Relaxed structures: I4/mmm TiGa3(101) on Pm-3m ScPt(110)

6 cells of TiGa3(101) on 7 of ScPt(110), with [11-1] along [2-21]; the film is strained by +3.6% and −3.5% in the plane and +0.1% along its normal. The learned potential PET-MAD placed the film on the substrate, for up to three pairs of terminations. DFT then relaxed up to 6 Å on each side of the interface, with the rest of the substrate held and the rest of the film rigid, and the same atoms of each slab alone.

The interface (72 Ga, 35 Pt, 35 Sc and 24 Ti atoms), relaxed in r2SCAN+rVV10:
166
Lattice="3.2821 9.2831 0 -9.8462 4.6415 0 0 0 38.4" pbc="T T F"
Sc -6.561 4.632 7.344
Sc -3.279 4.632 7.344
Sc 0.003 4.632 7.344
Sc -6.561 9.274 7.344
Sc -3.279 9.274 7.344
Sc 0.003 9.274 7.344
Sc -6.561 13.915 7.344
Pt -1.641 2.309 7.601
Pt -8.205 6.95 7.601
Pt -4.923 6.95 7.601
Pt -1.641 6.95 7.601
Pt 1.641 6.95 7.601
Pt -4.923 11.592 7.601
Pt -1.641 11.592 7.601
Pt -8.209 4.631 9.645
Pt -4.927 4.631 9.645
Pt -1.644 4.631 9.645
Pt 1.637 4.631 9.645
Pt -4.927 9.273 9.645
Pt -1.645 9.273 9.645
Pt 1.638 9.273 9.645
Sc -3.282 2.311 9.69
Sc 0 2.311 9.69
Sc -6.565 6.953 9.69
Sc -3.282 6.953 9.69
Sc 0 6.952 9.69
Sc -6.564 11.594 9.69
Sc -3.282 11.594 9.69
Sc 0 0 11.979
Pt -4.923 2.321 11.979
Pt -1.641 2.321 11.979
Sc -6.564 4.641 11.979
Sc -3.282 4.641 11.979
Sc 0 4.641 11.979
Pt -8.205 6.962 11.979
Pt -4.923 6.962 11.979
Pt -1.641 6.962 11.979
Pt 1.641 6.962 11.979
Sc -6.564 9.283 11.979
Sc -3.282 9.283 11.979
Sc 0 9.283 11.979
Pt -4.923 11.604 11.979
Sc -3.292 2.239 14.223
Sc -0.022 2.309 14.23
Pt -4.924 4.665 14.161
Pt -1.648 4.703 14.177
Sc -3.264 11.518 14.25
Pt -8.194 4.657 14.278
Pt 1.625 4.708 14.313
Sc -6.575 7.039 14.271
Sc -3.292 7.089 14.343
Sc 0.011 7.056 14.312
Sc -6.539 11.615 14.293
Pt 1.693 9.302 14.4
Pt -4.976 9.316 14.482
Pt -1.634 9.29 14.538
Sc -3.312 4.649 16.342
Pt -4.867 2.466 16.441
Pt -1.719 2.469 16.418
Sc -6.43 4.618 16.43
Pt -8.296 7.084 16.393
Pt -4.816 11.731 16.424
Sc -0.18 4.63 16.47
Pt 1.728 7.131 16.479
Pt -5.056 7.025 16.564
Pt -1.582 7.03 16.585
Sc -9.591 4.659 16.738
Sc -6.836 9.289 16.819
Sc -3.38 9.233 16.933
Sc 0.148 9.293 16.901
Ga -7.184 6.136 18.49
Ga 0.651 6.081 18.526
Ga -3.305 6.208 18.467
Ga -1.177 1.416 18.595
Ga -5.337 10.668 18.601
Ga -1.628 10.652 18.629
Ti -6.963 3.334 19.204
Ti -3.135 3.331 19.159
Ti 0.729 3.332 19.196
Ti -5.292 7.968 19.271
Ti -1.472 7.953 19.274
Ti 2.328 7.962 19.255
Ga -5.186 5.22 19.941
Ga -1.338 5.209 19.94
Ga -9.019 5.226 20.008
Ga -7.312 9.85 20.038
Ga -3.495 9.84 20.1
Ga 0.296 9.843 20.082
Ga -1.182 2.626 20.943
Ga -7.2 7.215 20.939
Ga -3.36 7.193 20.95
Ga -5.001 2.629 20.953
Ga 0.472 7.196 20.952
Ga -5.545 11.891 20.956
Ga -7.008 4.56 21.803
Ga -3.179 4.552 21.8
Ga 0.642 4.551 21.804
Ga -5.381 9.201 21.83
Ga -1.548 9.203 21.839
Ga 2.289 9.208 21.818
Ti -3.056 1.885 22.676
Ti -9.08 6.528 22.67
Ti -5.251 6.528 22.665
Ti -1.414 6.525 22.667
Ti -7.426 11.167 22.673
Ti -3.599 11.169 22.678
Ga -5.108 3.863 23.52
Ga -1.289 3.861 23.52
Ga -7.31 8.494 23.527
Ga -3.474 8.489 23.537
Ga 0.364 8.492 23.534
Ga -5.65 13.142 23.526
Ga -1.114 1.169 24.398
Ga -7.131 5.81 24.398
Ga -3.302 5.81 24.398
Ga 0.527 5.81 24.398
Ga -5.49 10.452 24.398
Ga -1.661 10.452 24.398
Ga -3.128 3.121 25.262
Ga 0.701 3.121 25.262
Ga -5.316 7.762 25.262
Ga -1.487 7.762 25.262
Ga 2.342 7.762 25.262
Ga -3.675 12.404 25.262
Ti -9.003 5.082 26.121
Ti -5.174 5.082 26.121
Ti -1.345 5.082 26.121
Ti -7.362 9.723 26.121
Ti -3.533 9.723 26.121
Ti 0.296 9.723 26.121
Ga -5.03 2.406 26.969
Ga -1.2 2.406 26.969
Ga -7.218 7.048 26.969
Ga -3.388 7.048 26.969
Ga 0.44 7.048 26.969
Ga -5.577 11.689 26.969
Ga -7.056 4.347 27.852
Ga -3.227 4.347 27.852
Ga 0.603 4.347 27.852
Ga -5.415 8.989 27.852
Ga -1.585 8.989 27.852
Ga 2.244 8.989 27.852
Ga -3.052 1.635 28.613
Ga -9.069 6.277 28.613
Ga -5.24 6.277 28.613
Ga -1.411 6.277 28.613
Ga -7.428 10.918 28.613
Ga -3.599 10.918 28.613
Ti -5.103 3.601 29.591
Ti -1.274 3.601 29.591
Ti -7.291 8.243 29.591
Ti -3.462 8.243 29.591
Ti 0.368 8.243 29.591
Ti -5.65 12.884 29.591
Ga -1.14 0.741 30.506
Ga -7.157 5.383 30.506
Ga -3.328 5.383 30.506
Ga 0.501 5.383 30.506
Ga -5.516 10.024 30.506
Ga -1.687 10.024 30.506
Ga -3.096 2.297 31.117
Ga 0.733 2.297 31.117
Ga -5.284 6.939 31.117
Ga -1.455 6.939 31.117
Ga 2.374 6.939 31.117
Ga -3.643 11.58 31.117

The strained slab of I4/mmm TiGa3(101) alone (72 Ga and 24 Ti atoms), relaxed in r2SCAN+rVV10:
96
Lattice="3.2821 9.2831 0 -9.8462 4.6415 0 0 0 25.92" pbc="T T F"
Ga -1.099 1.555 6.601
Ga -7.116 6.196 6.6
Ga -3.287 6.198 6.6
Ga 0.542 6.195 6.6
Ga -5.475 10.838 6.6
Ga -1.646 10.838 6.6
Ti -6.919 3.304 7.416
Ti -3.09 3.304 7.416
Ti 0.739 3.304 7.415
Ti -5.279 7.946 7.416
Ti -1.449 7.946 7.416
Ti 2.38 7.946 7.416
Ga -8.994 5.23 8.045
Ga -5.165 5.23 8.044
Ga -1.337 5.23 8.044
Ga -7.353 9.871 8.045
Ga -3.524 9.871 8.044
Ga 0.305 9.871 8.045
Ga -4.98 2.545 9.109
Ga -1.151 2.545 9.109
Ga -7.168 7.186 9.109
Ga -3.339 7.187 9.109
Ga 0.49 7.186 9.109
Ga -5.527 11.828 9.11
Ga -6.993 4.544 9.954
Ga -3.164 4.544 9.954
Ga 0.665 4.544 9.954
Ga -5.352 9.186 9.954
Ga -1.523 9.185 9.954
Ga 2.306 9.186 9.954
Ti -3.041 1.867 10.847
Ti -9.059 6.509 10.848
Ti -5.229 6.509 10.847
Ti -1.4 6.509 10.847
Ti -7.418 11.15 10.848
Ti -3.588 11.15 10.847
Ga -5.1 3.852 11.676
Ga -1.271 3.853 11.676
Ga -7.288 8.494 11.676
Ga -3.459 8.494 11.676
Ga 0.37 8.494 11.676
Ga -5.647 13.136 11.676
Ga -1.105 1.161 12.569
Ga -7.122 5.803 12.569
Ga -3.293 5.803 12.569
Ga 0.536 5.803 12.569
Ga -5.481 10.445 12.569
Ga -1.652 10.445 12.569
Ga -3.119 3.113 13.433
Ga 0.71 3.114 13.433
Ga -5.307 7.755 13.433
Ga -1.478 7.755 13.433
Ga 2.351 7.755 13.433
Ga -3.666 12.397 13.433
Ti -8.994 5.074 14.292
Ti -5.165 5.074 14.292
Ti -1.336 5.074 14.292
Ti -7.353 9.716 14.292
Ti -3.524 9.716 14.292
Ti 0.305 9.716 14.292
Ga -5.021 2.399 15.139
Ga -1.192 2.399 15.139
Ga -7.209 7.041 15.139
Ga -3.38 7.041 15.139
Ga 0.449 7.041 15.139
Ga -5.568 11.682 15.139
Ga -7.047 4.34 16.022
Ga -3.218 4.34 16.022
Ga 0.611 4.34 16.022
Ga -5.406 8.982 16.022
Ga -1.577 8.982 16.022
Ga 2.252 8.982 16.022
Ga -3.043 1.628 16.784
Ga -9.06 6.27 16.784
Ga -5.231 6.27 16.784
Ga -1.402 6.27 16.784
Ga -7.419 10.911 16.784
Ga -3.59 10.911 16.784
Ti -5.094 3.594 17.762
Ti -1.265 3.594 17.762
Ti -7.282 8.235 17.762
Ti -3.453 8.235 17.762
Ti 0.376 8.235 17.762
Ti -5.641 12.877 17.762
Ga -1.131 0.734 18.677
Ga -7.148 5.375 18.677
Ga -3.319 5.375 18.677
Ga 0.51 5.375 18.677
Ga -5.507 10.017 18.677
Ga -1.678 10.017 18.677
Ga -3.087 2.29 19.288
Ga 0.742 2.29 19.288
Ga -5.275 6.932 19.288
Ga -1.446 6.932 19.288
Ga 2.383 6.932 19.288
Ga -3.634 11.573 19.288

The interface (72 Ga, 35 Pt, 35 Sc and 24 Ti atoms), relaxed in r2SCAN+rVV10:
166
Lattice="3.2821 9.2831 0 -9.8462 4.6415 0 0 0 38.4" pbc="T T F"
Sc -6.561 4.632 7.272
Sc -3.279 4.632 7.272
Sc 0.003 4.632 7.272
Sc -6.561 9.274 7.272
Sc -3.279 9.274 7.272
Sc 0.003 9.274 7.272
Sc -6.561 13.915 7.272
Pt -1.641 2.309 7.529
Pt -8.205 6.95 7.529
Pt -4.923 6.95 7.529
Pt -1.641 6.95 7.529
Pt 1.641 6.95 7.529
Pt -4.923 11.592 7.529
Pt -1.641 11.592 7.529
Sc -3.282 2.311 9.618
Sc 0 2.311 9.618
Pt -8.209 4.631 9.573
Pt -4.927 4.631 9.573
Pt -1.644 4.631 9.573
Pt 1.637 4.631 9.573
Sc -6.565 6.953 9.618
Sc -3.282 6.953 9.618
Sc 0 6.952 9.618
Pt -4.927 9.273 9.573
Pt -1.645 9.273 9.573
Pt 1.638 9.273 9.573
Sc -6.564 11.594 9.618
Sc -3.282 11.594 9.618
Sc 0 0 11.907
Pt -4.923 2.321 11.907
Pt -1.641 2.321 11.907
Sc -6.564 4.641 11.907
Sc -3.282 4.641 11.907
Sc 0 4.641 11.907
Pt -8.205 6.962 11.907
Pt -4.923 6.962 11.907
Pt -1.641 6.962 11.907
Pt 1.641 6.962 11.907
Sc -6.564 9.283 11.907
Sc -3.282 9.283 11.907
Sc 0 9.283 11.907
Pt -4.923 11.604 11.907
Sc -0.047 6.916 14.049
Sc -3.314 6.984 14.113
Sc -6.58 11.572 14.071
Sc -3.192 11.639 14.058
Pt -8.282 4.684 14.19
Pt -4.881 9.331 14.181
Pt -1.587 9.326 14.221
Pt 1.67 9.318 14.234
Sc -3.218 2.357 14.268
Pt -4.911 4.719 14.281
Sc -6.622 7.034 14.265
Pt -1.631 4.591 14.404
Pt 1.534 4.57 14.37
Sc -0.008 2.31 14.566
Pt -1.716 7.034 16.146
Pt 1.57 6.974 16.083
Pt -4.797 11.609 16.055
Pt -4.927 2.445 16.296
Pt -4.913 7.246 16.291
Sc -6.66 4.649 16.494
Sc 0.032 9.157 16.572
Sc -3.2 9.426 16.631
Sc -6.572 13.597 16.679
Pt -1.969 2.452 16.785
Sc -0.066 4.84 16.803
Sc -3.408 4.864 16.761
Pt -7.862 7.175 16.815
Sc -6.484 9.579 16.771
Ga 0.014 2.053 18.227
Ga -5.93 6.566 18.439
Ga -3.833 1.931 18.466
Ga 1.577 6.748 18.53
Ga -2.279 7.048 18.532
Ga -4.432 11.742 18.485
Ga -5.662 3.824 19.122
Ga -1.951 3.851 19.127
Ga -8.023 8.564 19.108
Ga -4.349 8.533 19.154
Ga -0.323 8.437 19.388
Ga -6.454 13.029 19.438
Ti -7.917 5.628 19.949
Ti -1.816 1.006 20.006
Ti -4.009 5.682 20.136
Ti -2.481 10.296 20.07
Ti -0.287 5.721 20.169
Ti -6.234 10.343 20.154
Ga -0.084 2.999 20.819
Ga -3.898 2.993 20.895
Ga -6.173 7.63 20.878
Ga -2.299 7.633 21.049
Ga -4.439 12.264 21.036
Ga 1.542 7.608 21.073
Ga 0.085 0.37 21.828
Ga -5.968 4.936 21.762
Ga -2.118 4.902 21.822
Ga 1.7 4.91 21.792
Ga -4.305 9.546 21.805
Ga -0.461 9.641 21.819
Ga -1.916 2.242 22.659
Ga -7.962 6.882 22.66
Ga -4.183 6.881 22.679
Ga -0.326 6.901 22.714
Ga -6.316 11.54 22.706
Ga -2.468 11.521 22.663
Ti -7.825 4.226 23.537
Ti -4.013 4.22 23.515
Ti -0.168 4.215 23.518
Ti -6.195 8.86 23.515
Ti -2.359 8.87 23.537
Ti 1.476 8.874 23.55
Ga -0.042 1.554 24.401
Ga -6.059 6.196 24.401
Ga -2.23 6.196 24.401
Ga 1.599 6.196 24.401
Ga -4.418 10.837 24.401
Ga -0.589 10.837 24.401
Ga -5.887 3.508 25.268
Ga -2.058 3.508 25.268
Ga -8.075 8.15 25.268
Ga -4.246 8.15 25.268
Ga -0.417 8.15 25.268
Ga -6.434 12.791 25.268
Ga -7.901 5.46 26.132
Ga -4.072 5.46 26.132
Ga -0.242 5.46 26.132
Ga -6.26 10.102 26.132
Ga -2.43 10.102 26.132
Ga 1.399 10.102 26.132
Ti -3.938 2.776 26.963
Ti -0.108 2.776 26.963
Ti -6.125 7.418 26.963
Ti -2.296 7.418 26.963
Ti 1.533 7.418 26.963
Ti -4.485 12.059 26.963
Ga 0.021 0.097 27.863
Ga -5.996 4.738 27.863
Ga -2.167 4.738 27.863
Ga 1.662 4.738 27.863
Ga -4.355 9.38 27.863
Ga -0.526 9.38 27.863
Ga -1.99 2.073 28.677
Ga -8.007 6.714 28.677
Ga -4.178 6.714 28.677
Ga -0.349 6.714 28.677
Ga -6.366 11.356 28.677
Ga -2.537 11.356 28.677
Ga -7.85 4.065 29.655
Ga -4.021 4.065 29.655
Ga -0.192 4.065 29.655
Ga -6.209 8.707 29.655
Ga -2.38 8.707 29.655
Ga 1.449 8.707 29.655
Ti -0.054 1.346 30.374
Ti -6.072 5.987 30.374
Ti -2.243 5.987 30.374
Ti 1.587 5.987 30.374
Ti -4.431 10.629 30.374
Ti -0.601 10.629 30.374
Ga -5.894 3.192 31.199
Ga -2.065 3.192 31.199
Ga -8.082 7.833 31.199
Ga -4.253 7.833 31.199
Ga -0.424 7.833 31.199
Ga -6.441 12.475 31.199

The strained slab of I4/mmm TiGa3(101) alone (72 Ga and 24 Ti atoms), relaxed in r2SCAN+rVV10:
96
Lattice="3.2821 9.2831 0 -9.8462 4.6415 0 0 0 25.92" pbc="T T F"
Ga -3.877 2.356 6.602
Ga -0.048 2.356 6.602
Ga -6.066 6.997 6.602
Ga -2.236 6.997 6.602
Ga 1.593 6.997 6.602
Ga -4.424 11.639 6.602
Ga -5.833 3.867 7.213
Ga -2.004 3.867 7.213
Ga -8.021 8.508 7.213
Ga -4.192 8.508 7.213
Ga -0.363 8.508 7.213
Ga -6.38 13.15 7.213
Ti -1.851 0.98 8.127
Ti -7.868 5.621 8.127
Ti -4.039 5.621 8.127
Ti -0.21 5.621 8.127
Ti -6.227 10.263 8.127
Ti -2.398 10.263 8.127
Ga -3.909 2.943 9.112
Ga -0.08 2.943 9.112
Ga -6.097 7.585 9.112
Ga -2.268 7.585 9.112
Ga 1.561 7.585 9.112
Ga -4.456 12.226 9.112
Ga -9.755 4.894 9.88
Ga -5.926 4.894 9.88
Ga -2.097 4.894 9.88
Ga -8.114 9.536 9.88
Ga -4.285 9.536 9.88
Ga -0.456 9.536 9.88
Ga -1.935 2.184 10.761
Ga -7.953 6.826 10.761
Ga -4.123 6.826 10.761
Ga -0.294 6.826 10.761
Ga -6.311 11.467 10.761
Ga -2.483 11.467 10.761
Ti -7.814 4.163 11.619
Ti -3.985 4.163 11.619
Ti -0.156 4.163 11.619
Ti -6.174 8.804 11.619
Ti -2.344 8.804 11.619
Ti 1.485 8.804 11.619
Ga -0.029 1.483 12.485
Ga -6.046 6.124 12.485
Ga -2.217 6.124 12.485
Ga 1.612 6.124 12.485
Ga -4.405 10.766 12.485
Ga -0.576 10.766 12.485
Ga -5.874 3.437 13.353
Ga -2.045 3.437 13.353
Ga -8.062 8.078 13.353
Ga -4.233 8.078 13.353
Ga -0.404 8.078 13.353
Ga -6.421 12.72 13.353
Ga -7.888 5.389 14.217
Ga -4.059 5.389 14.217
Ga -0.23 5.389 14.217
Ga -6.247 10.03 14.217
Ga -2.418 10.03 14.217
Ga 1.411 10.03 14.217
Ti -3.925 2.705 15.047
Ti -0.096 2.705 15.047
Ti -6.113 7.346 15.047
Ti -2.284 7.346 15.047
Ti 1.545 7.346 15.047
Ti -4.472 11.988 15.047
Ga -9.812 4.666 15.948
Ga -5.983 4.666 15.948
Ga -2.154 4.667 15.948
Ga -8.171 9.308 15.948
Ga -4.342 9.308 15.948
Ga -0.513 9.308 15.948
Ga -1.977 2.001 16.762
Ga -7.994 6.643 16.762
Ga -4.165 6.643 16.762
Ga -0.336 6.643 16.762
Ga -6.353 11.284 16.762
Ga -2.524 11.284 16.762
Ga -7.837 3.993 17.74
Ga -4.008 3.993 17.74
Ga -0.179 3.993 17.74
Ga -6.196 8.635 17.74
Ga -2.367 8.635 17.74
Ga 1.462 8.635 17.74
Ti -0.042 1.274 18.459
Ti -6.059 5.916 18.459
Ti -2.23 5.916 18.459
Ti 1.599 5.916 18.459
Ti -4.418 10.557 18.459
Ti -0.589 10.557 18.459
Ga -5.881 3.12 19.284
Ga -2.052 3.12 19.284
Ga -8.069 7.762 19.284
Ga -4.24 7.762 19.284
Ga -0.411 7.762 19.284
Ga -6.428 12.403 19.284
